Relaxed structures: Fm-3m Au(100) on Cmce KO(111)

14 cells of Au(100) on 3 of KO(111), with [012] along [10-1]; the film is strained by +0.8% and −3.2% in the plane and +1.8% along its normal. The learned potential PET-MAD placed the film on the substrate, for up to three pairs of terminations. DFT then relaxed up to 6 Å on each side of the interface, with the rest of the substrate held and the rest of the film rigid, and the same atoms of each slab alone.

The interface (Au84K60O60), relaxed in r2SCAN+rVV10:
204
Lattice="4.6252 8.017 0 -9.7754 8.017 0 0 0 44.8" pbc="T T F"
K -0.99 3.9 6.791
K -5.965 11.917 6.791
K -1.164 11.917 6.791
O -3.385 4.815 7.347
O 1.415 4.815 7.347
K -7.413 7.412 7.304
K -2.613 7.412 7.304
K 2.187 7.412 7.304
O -3.56 12.832 7.347
O -0.971 1.532 7.936
O -5.946 9.549 7.936
O -1.145 9.549 7.936
O -0.094 0.316 8.081
O -5.069 8.333 8.081
O -0.269 8.333 8.081
O -2.529 5.035 8.574
O 2.272 5.035 8.574
K -8.356 10.454 8.603
K -3.556 10.454 8.603
K 1.244 10.454 8.603
O -2.704 13.052 8.574
K -4.903 5.983 9.296
K -0.103 5.983 9.296
K -5.078 14 9.296
K -0.893 1.014 10.52
K -5.868 9.031 10.52
K -1.068 9.031 10.52
K -2.456 4.49 11.21
K 2.344 4.49 11.21
O -8.254 9.953 11.217
O -3.454 9.953 11.217
O 1.346 9.953 11.217
K -2.631 12.507 11.21
O -5.767 6.648 11.74
O -0.967 6.648 11.74
O 3.834 6.648 11.74
O -4.883 5.427 11.892
O -0.083 5.428 11.892
O -5.058 13.444 11.892
O -2.396 2.13 12.422
K -8.177 7.585 12.428
K -3.377 7.585 12.428
K 1.424 7.585 12.428
O -7.371 10.146 12.422
O -2.571 10.146 12.422
K 0.014 3.055 13.126
K -4.961 11.072 13.126
K -0.161 11.072 13.126
K -5.689 6.15 14.35
K -0.889 6.15 14.35
K -5.864 14.167 14.35
K -7.274 9.637 15.047
K -2.474 9.637 15.047
K 2.327 9.637 15.047
O -8.079 7.075 15.053
O -3.279 7.075 15.053
O 1.521 7.075 15.053
O -0.792 3.777 15.584
O -5.767 11.794 15.584
O -0.967 11.794 15.584
O 0.092 2.557 15.735
O -4.883 10.574 15.735
O -0.083 10.574 15.735
K -3.202 4.715 16.271
K 1.599 4.715 16.271
O -7.196 7.276 16.266
O -2.396 7.276 16.266
O 2.404 7.276 16.266
K -3.377 12.732 16.271
K -9.586 8.202 16.969
K -4.786 8.202 16.969
K 0.014 8.202 16.969
K -0.714 3.279 18.193
K -5.689 11.296 18.193
K -0.889 11.296 18.193
O -3.104 4.205 18.896
O 1.696 4.205 18.896
K -7.099 6.767 18.891
K -2.298 6.767 18.891
K 2.502 6.767 18.891
O -3.279 12.222 18.896
O -0.617 0.907 19.427
O -5.592 8.924 19.427
O -0.792 8.924 19.427
O -4.719 7.712 19.57
O 0.081 7.711 19.566
O -4.891 15.729 19.564
O -2.225 4.405 20.098
K -8.018 9.865 20.14
K -3.222 9.867 20.147
K 1.583 9.862 20.132
O -7.198 12.422 20.097
O -2.399 12.422 20.099
K -4.608 5.332 20.779
K 0.196 5.338 20.768
K -4.777 13.354 20.776
K -0.79 8.337 22.043
K 4.028 8.34 22.043
K -5.582 8.331 22.059
K -2.153 3.941 22.788
O -8.001 9.293 22.778
O -3.2 9.284 22.777
O 1.613 9.286 22.752
K -7.116 11.952 22.793
K -2.334 11.955 22.837
O -5.356 6.022 23.235
O -0.569 6.035 23.213
O -5.548 14.044 23.229
O 0.269 4.862 23.349
O -4.53 4.845 23.371
O -4.706 12.876 23.365
O -2.279 9.538 23.887
O -7.067 9.568 23.876
O 2.546 9.553 23.855
K 1.744 6.946 24.311
K -3.052 6.945 24.392
K -7.908 7.001 24.365
K 0.263 2.506 24.627
K 0.123 10.401 24.625
K -4.711 10.424 24.691
Au -2.193 2.278 27.493
Au 1.185 4.58 27.486
Au -1.572 5.129 27.451
Au -4.325 5.709 27.499
Au -7.079 6.268 27.535
Au 1.809 7.46 27.546
Au -0.944 8.003 27.474
Au -3.697 8.573 27.489
Au -6.463 9.121 27.471
Au -3.077 11.46 27.519
Au -5.846 12.027 27.497
Au -5.217 14.861 27.498
Au 0.564 1.644 27.606
Au -0.335 10.89 27.641
Au -0.5 3.43 29.585
Au -3.238 4.011 29.614
Au 2.864 5.711 29.604
Au 0.108 6.279 29.583
Au -2.631 6.85 29.579
Au -5.38 7.439 29.592
Au -8.139 7.974 29.632
Au 3.49 8.567 29.634
Au 0.735 9.143 29.626
Au -2.033 9.701 29.612
Au -4.78 10.291 29.573
Au -7.518 10.867 29.588
Au -1.393 12.605 29.648
Au -4.16 13.149 29.611
Au 0.564 1.707 31.692
Au -2.192 2.281 31.694
Au 1.183 4.562 31.687
Au -1.565 5.14 31.69
Au -4.319 5.72 31.697
Au -7.08 6.285 31.706
Au 1.798 7.423 31.697
Au -0.957 7.994 31.692
Au -3.709 8.574 31.688
Au -6.457 9.152 31.687
Au -0.327 10.863 31.698
Au -3.089 11.429 31.692
Au -5.841 12.003 31.69
Au -5.218 14.866 31.703
Au -0.508 3.419 33.776
Au -3.263 3.991 33.776
Au 2.871 5.709 33.776
Au 0.116 6.282 33.776
Au -2.64 6.855 33.776
Au -5.395 7.427 33.776
Au -8.151 8 33.776
Au 3.494 8.573 33.776
Au 0.739 9.145 33.776
Au -2.017 9.718 33.776
Au -4.772 10.29 33.776
Au -7.528 10.863 33.776
Au -1.393 12.581 33.776
Au -4.149 13.154 33.776
Au 0.554 1.694 35.885
Au -2.202 2.266 35.885
Au 1.177 4.557 35.885
Au -1.578 5.129 35.885
Au -4.334 5.702 35.885
Au -7.089 6.275 35.885
Au 1.8 7.42 35.885
Au -0.955 7.993 35.885
Au -3.711 8.565 35.885
Au -6.466 9.138 35.885
Au -0.332 10.856 35.885
Au -3.087 11.428 35.885
Au -5.843 12.001 35.885
Au -5.22 14.864 35.885
Au -0.51 3.412 37.973
Au -3.265 3.985 37.973
Au 2.869 5.703 37.973
Au 0.113 6.275 37.973
Au -2.642 6.848 37.973
Au -5.398 7.421 37.973
Au -8.153 7.993 37.973
Au 3.492 8.566 37.973
Au 0.737 9.139 37.973
Au -2.019 9.711 37.973
Au -4.774 10.284 37.973
Au -7.53 10.857 37.973
Au -1.396 12.575 37.973
Au -4.151 13.147 37.973

The strained slab of Fm-3m Au(100) alone (Au84), relaxed in r2SCAN+rVV10:
84
Lattice="4.6252 8.017 0 -9.7754 8.017 0 0 0 24" pbc="T T F"
Au 0.567 1.7 6.756
Au -2.188 2.269 6.758
Au 1.191 4.568 6.757
Au -1.565 5.135 6.758
Au -4.321 5.705 6.757
Au -7.077 6.285 6.757
Au 1.812 7.428 6.758
Au -0.942 7.998 6.757
Au -3.696 8.572 6.758
Au -6.452 9.151 6.757
Au -0.319 10.859 6.757
Au -3.074 11.438 6.758
Au -5.83 12.016 6.757
Au -5.208 14.876 6.757
Au -0.506 3.419 8.843
Au -3.261 3.99 8.845
Au 2.873 5.712 8.849
Au 0.116 6.282 8.848
Au -2.639 6.855 8.846
Au -5.393 7.429 8.842
Au -8.149 8 8.845
Au 3.497 8.573 8.848
Au 0.74 9.143 8.848
Au -2.015 9.719 8.846
Au -4.771 10.294 8.846
Au -7.526 10.866 8.843
Au -1.391 12.581 8.845
Au -4.146 13.156 8.848
Au 0.558 1.706 10.951
Au -2.197 2.277 10.951
Au 1.181 4.566 10.951
Au -1.574 5.14 10.951
Au -4.328 5.713 10.95
Au -7.084 6.287 10.952
Au 1.803 7.431 10.954
Au -0.952 8.004 10.954
Au -3.708 8.576 10.951
Au -6.462 9.149 10.951
Au -0.327 10.867 10.952
Au -3.083 11.44 10.953
Au -5.839 12.011 10.952
Au -5.215 14.876 10.954
Au -0.509 3.424 13.047
Au -3.264 3.996 13.047
Au 2.87 5.714 13.047
Au 0.115 6.287 13.047
Au -2.641 6.859 13.047
Au -5.396 7.432 13.047
Au -8.152 8.005 13.047
Au 3.493 8.577 13.047
Au 0.738 9.15 13.047
Au -2.018 9.723 13.047
Au -4.773 10.295 13.047
Au -7.529 10.868 13.047
Au -1.394 12.586 13.047
Au -4.15 13.159 13.047
Au 0.553 1.698 15.155
Au -2.203 2.271 15.155
Au 1.176 4.562 15.155
Au -1.579 5.134 15.155
Au -4.335 5.707 15.155
Au -7.09 6.28 15.155
Au 1.799 7.425 15.155
Au -0.956 7.997 15.155
Au -3.712 8.57 15.155
Au -6.467 9.143 15.155
Au -0.333 10.861 15.155
Au -3.088 11.433 15.155
Au -5.844 12.006 15.155
Au -5.221 14.869 15.155
Au -0.511 3.417 17.244
Au -3.266 3.99 17.244
Au 2.868 5.708 17.244
Au 0.112 6.28 17.244
Au -2.643 6.853 17.244
Au -5.399 7.426 17.244
Au -8.154 7.998 17.244
Au 3.491 8.571 17.244
Au 0.736 9.143 17.244
Au -2.02 9.716 17.244
Au -4.775 10.289 17.244
Au -7.531 10.861 17.244
Au -1.397 12.579 17.244
Au -4.152 13.152 17.244
